Relaxed point defects in AcLuS3 (Pnma)

Each is one defect in a periodic cell, named by the atoms that it adds and removes. Nearby atoms may have rearranged, and its site needn't be the most stable one. Unless it was free, the lattice is the bulk crystal's, which may come from another functional.

Br in place of one S atom (Ac12BrLu12S35, charge +1), relaxed in r2SCAN+rVV10:
60
Lattice="-7.4174 0 6.8107 0 -9.9566 6.8107 7.4174 9.9566 6.8107" pbc="T T T"
Lu -0.171 -0.072 3.336
S 0.278 -2.481 4.213
Br 2.318 0.589 4.6
S 2.288 4.378 4.656
S -1.406 -5.549 5.557
S -1.405 0.585 5.57
S -3.466 -2.486 6.053
Ac 0.644 -7.468 6.625
Ac 0.582 2.563 6.699
Lu -3.715 0.009 6.821
Lu 3.706 4.976 6.812
Ac -0.646 -2.491 7.023
S -3.943 2.511 7.585
S 3.434 2.488 7.598
S 1.418 -4.423 8.048
S 1.415 -0.545 8.029
S 1.398 5.533 8.04
S -6.008 -0.585 8.089
S 5.068 9.353 8.938
S -2.284 -4.457 8.954
S -2.314 -0.571 8.981
S 5.118 5.556 8.965
S -0.235 -7.504 9.453
S -0.172 2.5 9.503
Ac -4.35 -2.586 9.966
Ac 3.033 -2.514 10.024
Ac 3.051 7.449 10.042
Lu 0.012 -5.003 10.202
Lu -0.018 -0.026 10.217
Lu 0.023 5.015 10.232
Lu 7.406 4.984 10.205
Ac -3.074 -7.436 10.401
Ac 4.368 2.494 10.427
Ac -2.957 2.635 10.353
S 0.229 -2.505 10.983
S 0.245 7.483 10.987
S -5.125 -5.529 11.448
S 2.282 0.564 11.438
S 2.311 4.429 11.439
S -5.114 -9.36 11.47
S -1.419 -5.512 12.366
S -1.444 0.608 12.36
S 6.011 0.57 12.371
S -1.401 4.446 12.385
S 3.948 -2.503 12.819
S -3.474 -2.448 12.823
Ac 0.656 2.495 13.409
Lu -3.718 -4.948 13.6
Lu 3.686 -0.011 13.576
Lu 3.715 4.962 13.6
Ac -0.644 -2.504 13.798
Lu -3.618 0.002 13.765
Ac -0.648 7.452 13.78
S 3.468 2.476 14.386
S 1.41 -0.586 14.849
S 1.41 5.533 14.846
S -2.298 -4.434 15.791
S -2.269 -0.618 15.831
S -0.249 2.493 16.225
Lu 0.043 0.024 17.027

Br in place of one S atom (Ac12BrLu12S35, atomic moments summing to 0.4 μB), relaxed in HSE06:
60
Lattice="-7.4174 0 6.8107 0 -9.9566 6.8107 7.4174 9.9566 6.8107" pbc="T T T"
Lu 0.006 0.005 3.418
S 0.301 -2.488 4.215
S 2.297 0.606 4.657
S 2.219 4.449 4.69
S -1.409 -5.585 5.542
S -1.434 0.654 5.556
S -3.377 -2.545 5.871
Ac 0.583 -7.477 6.577
Lu -3.698 -0.159 6.717
Ac 0.658 2.55 6.68
Lu 3.67 -0.03 6.827
Lu 3.708 5.03 6.821
Ac -0.623 -2.538 7.014
S 3.532 2.494 7.479
Br -3.924 2.465 7.851
S -5.983 -0.59 8.041
S 1.384 5.508 8.042
S 1.429 -4.42 8.075
S 1.407 -0.59 8.065
S -2.306 -4.418 8.941
S -2.265 -0.691 8.861
S 5.147 5.533 8.998
S 5.127 9.36 8.955
S -0.257 -7.47 9.382
S -0.391 2.487 9.436
Ac 3.031 7.39 9.892
Ac -4.348 -2.48 9.965
Ac 3.02 -2.468 10.051
Lu -7.4 -4.978 10.211
Lu -0.024 -4.982 10.234
Lu -0.056 0.008 10.197
Lu -0.018 4.982 10.222
Ac 4.368 2.482 10.347
Ac -3.046 -7.468 10.373
Ac -2.973 2.631 10.902
S 0.222 -2.487 11.021
S 0.298 7.491 11.014
S 2.285 0.587 11.435
S 2.296 4.358 11.432
S -5.139 -9.289 11.508
S -5.127 -5.626 11.523
S 5.988 0.612 12.337
S -1.472 -5.607 12.377
S -1.378 0.543 12.436
S -1.317 4.54 12.487
S -3.404 -2.465 12.753
S 3.98 -2.464 12.813
Ac 0.693 2.493 13.4
Lu -3.709 -4.856 13.593
Lu 3.723 0.007 13.601
Lu 3.711 4.964 13.582
Ac -0.635 -2.465 13.847
Ac -0.647 7.421 13.804
S 3.461 2.488 14.398
S 1.434 -0.578 14.867
S 1.461 5.573 14.883
S -2.31 -4.328 15.772
S -2.311 -0.574 15.793
S -0.24 2.491 16.202
Lu 0.01 0.001 17.021
